Relaxed structures: CaFI on ZrSSe

In the stack, the two sheets are strained by up to about 3% to share a cell.

The stack (Ca24F24I24S15Se15Zr15), relaxed in r2SCAN+rVV10:
117
Lattice="11.241 0 0 -5.6205 16.5482 0 0 0 26.5217" pbc="T T F"
S 1.875 1.113 7.032
S 5.612 1.117 7.025
S 9.374 1.118 7.025
S 0.003 4.425 7.028
S 3.742 4.423 7.029
S 7.493 4.432 7.024
S -1.874 7.738 7.027
S 1.871 7.728 7.021
S 5.618 7.736 7.027
S -3.747 11.048 7.034
S -0.005 11.043 7.026
S 3.752 11.043 7.024
S -1.877 14.352 7.031
S 1.873 14.351 7.019
S 5.628 14.352 7.028
Zr 1.874 3.304 8.397
Zr 5.62 3.308 8.389
Zr 9.369 3.309 8.385
Zr -0.002 6.616 8.39
Zr 3.745 6.614 8.39
Zr 7.492 6.618 8.387
Zr -1.872 9.924 8.391
Zr 1.874 9.921 8.377
Zr 5.621 9.924 8.39
Zr -3.747 13.236 8.401
Zr 0 13.235 8.388
Zr 3.748 13.235 8.383
Zr -5.62 16.544 8.393
Zr -1.874 16.543 8.397
Zr 1.872 16.545 8.373
Se -0.006 2.197 9.994
Se 3.749 2.196 9.998
Se 7.495 2.205 9.969
Se 1.872 5.501 9.992
Se 5.623 5.513 9.988
Se 9.363 5.515 9.986
Se 0.004 8.814 9.985
Se 3.74 8.811 9.982
Se 7.493 8.824 9.995
Se -1.868 12.128 9.999
Se 1.877 12.12 9.967
Se 5.615 12.127 9.994
Se -3.75 15.439 10.005
Se 0.009 15.439 9.981
Se 3.737 15.439 9.973
I 1.718 1.547 13.639
I -1.089 4.299 13.646
I 4.52 4.303 13.642
I 1.715 7.077 13.641
I 7.336 7.057 13.641
I -1.101 9.828 13.647
I -3.902 12.582 13.644
I 7.333 1.536 13.671
I 4.532 9.833 13.652
I 1.712 12.592 13.676
I -1.108 15.337 13.658
I 4.538 15.337 13.668
Ca 4.523 1.548 15.321
Ca 10.15 1.549 15.322
Ca 1.716 4.306 15.317
Ca 7.336 4.308 15.32
Ca -1.095 7.065 15.318
Ca 4.526 7.065 15.318
Ca 1.715 9.822 15.322
Ca 7.337 9.824 15.318
Ca -1.098 12.581 15.322
Ca 4.529 12.581 15.324
Ca -3.904 15.339 15.321
Ca 1.715 15.339 15.327
F 0.312 0.171 16.604
F 3.12 0.171 16.603
F 5.929 0.169 16.605
F 8.742 0.17 16.605
F 0.312 2.928 16.602
F 3.12 2.928 16.602
F 5.93 2.929 16.602
F 8.741 2.929 16.602
F 0.311 5.686 16.6
F 3.12 5.686 16.6
F 5.93 5.686 16.601
F 8.741 5.686 16.601
F -2.5 8.443 16.601
F 0.31 8.444 16.602
F 3.121 8.444 16.601
F 5.931 8.443 16.601
F -2.501 11.202 16.603
F 0.309 11.201 16.603
F 3.121 11.201 16.603
F 5.932 11.202 16.604
F -2.501 13.959 16.604
F 0.309 13.961 16.605
F 3.122 13.96 16.605
F 5.932 13.959 16.605
Ca 1.716 1.549 17.886
Ca 7.336 1.549 17.884
Ca -1.094 4.307 17.885
Ca 4.526 4.307 17.885
Ca 1.716 7.065 17.885
Ca 7.336 7.065 17.885
Ca -1.095 9.823 17.885
Ca 4.526 9.823 17.885
Ca -3.904 12.581 17.886
Ca 1.716 12.581 17.884
Ca -1.095 15.339 17.885
Ca 4.527 15.339 17.884
I 4.525 1.549 19.557
I 10.146 1.549 19.557
I 1.715 4.307 19.557
I 7.336 4.307 19.556
I -1.095 7.065 19.557
I 4.525 7.065 19.557
I 1.715 9.823 19.557
I 7.336 9.822 19.557
I -1.095 12.581 19.557
I 4.525 12.581 19.557
I -3.905 15.339 19.557
I 1.715 15.339 19.557
